Crystal record: Na2ZnBr4 (Cmmm)

Na2ZnBr4 was derived from Na2HgBr4 (Cmmm; itself a constructed crystal) by replacing Hg by Zn.

The geometry is from r2SCAN (VASP, 500 eV cutoff) under symmetry constraints. Single-point runs followed with the hybrid HSE06 (VASP) and PBEsol+SOC (VASP). Values from PBEsol (Quantum ESPRESSO) follow a separate relaxation.

Computing times, on virtual CPUs of a shared Intel Xeon server
Method | k-points | One run
r2SCAN (VASP) | 6×6×9 | not given
PBEsol (Quantum ESPRESSO) | 6×6×9 | 2.4 min on 8 CPUs
PBEsol+SOC (VASP) | 6×6×9 | not given
r2SCAN+D3(BJ) (GPAW) | 6×6×9 | not given
HSE06 (VASP) | 6×6×8 | not given
HSEsol (VASP) | 3×3×5 | not given
One run is the wall time to compute the 7-atom cell from scratch, at fixed geometry with those k-points, plus any analysis of its bands, orbitals and charges, which differs between methods. HSE06 (VASP) takes its exact exchange from every second k-point along each axis.

The formation energy's elemental references include the Br2 molecule.

The crystal is orthorhombic (Cmmm). Its primitive cell in extended XYZ format, in Å:
7
Lattice="4.2516 -5.8156 0 4.2516 5.8156 0 0 0 3.9449" pbc="T T T"
Na 2.126 2.908 0
Na 2.126 -2.908 0
Br 2.435 0 0
Br 6.068 0 0
Br 4.252 -2.626 1.972
Br 4.252 2.626 1.972
Zn 4.252 0 1.972

Na has 6 Br at 2.91 to 2.92 Å; Zn has 6 Br at 2.63 to 2.68 Å.

Property | Method and value
Band gap (eV) | r2SCAN gives 3.82, HSE06 gives 4.49, PBEsol gives 3.21, PBEsol+SOC gives 3.06
Formation energy (eV/atom) | r2SCAN gives −1.543, PBEsol gives −1.359
Volume per atom (Å³) | r2SCAN gives 27.87, PBEsol gives 27.82
Harmonic-mean electron mass (m_e) | r2SCAN gives 0.406

In r2SCAN the gap is nearly direct; the valence edge is mainly Br p.

At 0 K, local-orbital PBEsol in the program SIESTA finds no imaginary vibration at the zone centre.